Relaxed crystal structures

MgSe2 (Pa-3), relaxed in r2SCAN+rVV10:
{"group": "Pa-3", "cell": {"a": 6.442}, "sites": [["Mg", "4a", 0, 0, 0], ["Se", "8c", 0.3935, 0.3935, 0.3935]]}

CdSe (P63mc), relaxed in r2SCAN+rVV10:
{"group": "P6_3mc", "cell": {"a": 4.317, "c": 7.042}, "sites": [["Cd", "2b", "1/3", "2/3", 0], ["Se", "2b", "1/3", "2/3", 0.3757]]}

MgCd3Se4 (P-43m), relaxed in r2SCAN+rVV10:
{"group": "P-43m", "cell": {"a": 6.057}, "sites": [["Mg", "1a", 0, 0, 0], ["Cd", "3c", 0, 0.5, 0.5], ["Se", "4e", 0.2446, 0.2446, 0.2446]]}

CdSe2 (Pa-3), relaxed in r2SCAN+rVV10:
{"group": "Pa-3", "cell": {"a": 6.639}, "sites": [["Cd", "4a", 0, 0, 0], ["Se", "8c", 0.397, 0.397, 0.397]]}

MgSe (Fm-3m), relaxed in r2SCAN+rVV10:
{"group": "Fm-3m", "cell": {"a": 5.455}, "sites": [["Mg", "4a", 0, 0, 0], ["Se", "4b", 0.5, 0.5, 0.5]]}

Mg4CdSe5 (P3m1), relaxed in r2SCAN+rVV10:
{"group": "P3m1", "cell": {"a": 4.232, "c": 34.205}, "sites": [["Mg", "1a", 0, 0, 0], ["Mg", "1a", 0, 0, 0.1974], ["Mg", "1a", 0, 0, 0.395], ["Mg", "1a", 0, 0, 0.5926], ["Mg", "1a", 0, 0, 0.7964], ["Mg", "1b", "1/3", "2/3", 0.0986], ["Mg", "1b", "1/3", "2/3", 0.2962], ["Mg", "1b", "1/3", "2/3", 0.4938], ["Cd", "1b", "1/3", "2/3", 0.6932], ["Cd", "1b", "1/3", "2/3", 0.8968], ["Se", "1a", 0, 0, 0.1222], ["Se", "1a", 0, 0, 0.3198], ["Se", "1a", 0, 0, 0.5174], ["Se", "1a", 0, 0, 0.7212], ["Se", "1a", 0, 0, 0.9248], ["Se", "1b", "1/3", "2/3", 0.0234], ["Se", "1b", "1/3", "2/3", 0.221], ["Se", "1b", "1/3", "2/3", 0.4186], ["Se", "1b", "1/3", "2/3", 0.6158], ["Se", "1b", "1/3", "2/3", 0.8194]]}

Mg2CdSe3 (Cc), relaxed in r2SCAN+rVV10:
{"group": "Cc", "cell": {"a": 7.327, "b": 12.691, "c": 7.33, "beta": 109.48}, "sites": [["Mg", "4a", 0, 0.0828, 0], ["Mg", "4a", 0.0017, 0.2488, 0.5], ["Cd", "4a", 0.0019, 0.415, 0.001], ["Se", "4a", 0.3707, 0.0874, 0.1184], ["Se", "4a", 0.373, 0.2552, 0.6287], ["Se", "4a", 0.385, 0.4168, 0.129]]}

Mg2Cd3Se5 (I-4m2), relaxed in r2SCAN+rVV10:
{"group": "I-4m2", "cell": {"a": 4.272, "c": 30.034}, "sites": [["Mg", "4e", 0, 0, 0.4008], ["Cd", "2a", 0, 0, 0], ["Cd", "4e", 0, 0, 0.1984], ["Se", "2c", 0, 0.5, 0.25], ["Se", "4f", 0, 0.5, 0.0518], ["Se", "4f", 0, 0.5, 0.6466]]}

MgCd2Se3 (Imm2), relaxed in r2SCAN+rVV10:
{"group": "Imm2", "cell": {"a": 4.279, "b": 12.809, "c": 6.035}, "sites": [["Mg", "2a", 0, 0, 0], ["Cd", "4d", 0, 0.3343, 0.9967], ["Se", "2b", 0, 0.5, 0.7349], ["Se", "4d", 0, 0.1628, 0.7537]]}

MgCd4Se5 (I-4), relaxed in r2SCAN+rVV10:
{"group": "I-4", "cell": {"a": 9.589, "c": 6.065}, "sites": [["Mg", "2a", 0, 0, 0], ["Cd", "8g", 0.1003, 0.2984, 0.5008], ["Se", "2c", 0, 0.5, 0.25], ["Se", "8g", 0.0973, 0.8044, 0.757]]}
